Relaxed structures: P63/mmc Re(0001) on R-3c Cr2O3(0001)

3 cells of Re(0001) on 1 of Cr2O3(0001), with [1-100] along [1-210]; the film is strained by +3.7% and +3.7% in the plane and −2.4% along its normal. The learned potential PET-MAD placed the film on the substrate, for up to three pairs of terminations. DFT then relaxed up to 6 Å on each side of the interface, with the rest of the substrate held and the rest of the film rigid, and the same atoms of each slab alone.

The interface (Cr16O24Re18), relaxed in r2SCAN+rVV10:
58
Lattice="4.943 0 0 -2.4715 4.2808 0 0 0 43.2" pbc="T T F"
Cr -0.002 2.854 7.091
O 4.116 1.299 7.25
O 1.758 2.915 7.249
O 1.537 0.067 7.25
Cr 2.471 1.427 8.159
Cr 4.942 0 8.506
O 3.24 0.105 9.506
O 0.944 1.421 9.507
O 3.231 2.754 9.507
Cr -0.001 2.854 10.358
Cr 2.471 1.427 10.936
O -0.76 1.537 11.777
O 1.521 2.854 11.777
O -0.76 4.171 11.777
Cr 0 0 12.725
Cr 0 2.854 13.099
O 3.423 0 14.048
O 0.76 1.317 14.048
O -1.711 2.964 14.048
Cr 2.471 1.427 14.996
Cr 0 0 15.37
O 1.711 0.11 16.319
O 3.992 1.427 16.319
O 1.711 2.744 16.319
Cr 0 2.854 17.267
Cr 2.471 1.427 17.641
O 0.76 1.537 18.589
O -1.521 2.854 18.589
O 0.76 4.171 18.589
Cr 0 0 19.542
Cr 0 2.854 19.897
O -0.773 1.344 20.87
O 1.693 2.94 20.87
O -0.922 4.278 20.87
Cr 2.471 1.427 21.916
Cr 4.942 0 22.113
O 3.331 0.155 23.159
O 0.94 1.317 23.16
O 3.14 2.808 23.161
Cr -0.001 2.853 23.552
Re 3.324 0.067 25.402
Re 0.86 1.36 25.402
Re 3.218 2.838 25.402
Re -0.007 2.841 27.412
Re 2.466 1.417 27.504
Re 2.464 4.272 27.5
Re 0.826 1.438 29.732
Re -1.64 2.863 29.731
Re 0.822 4.278 29.73
Re 0.004 0.007 31.826
Re 2.475 1.434 31.826
Re 0.004 2.861 31.826
Re 3.302 0.005 34.05
Re 0.83 1.432 34.05
Re -1.641 2.859 34.05
Re 0.006 0.001 36.077
Re 2.478 1.428 36.077
Re 0.006 2.855 36.077

The strained slab of P63/mmc Re(0001) alone (Re18), relaxed in r2SCAN+rVV10:
18
Lattice="4.943 0 0 -2.4715 4.2808 0 0 0 24" pbc="T T F"
Re 0.804 1.389 6.681
Re 3.275 2.816 6.681
Re 0.804 4.243 6.681
Re 2.445 1.378 8.702
Re -0.026 2.805 8.702
Re 2.445 4.232 8.702
Re 3.3 0.001 10.977
Re 0.829 1.428 10.977
Re -1.643 2.855 10.977
Re 2.473 1.421 13.063
Re 0.002 2.848 13.063
Re 2.473 4.275 13.063
Re 0.828 1.419 15.287
Re 3.3 2.845 15.287
Re 0.828 4.272 15.287
Re 2.476 1.415 17.314
Re 0.004 2.841 17.314
Re 2.476 4.269 17.314
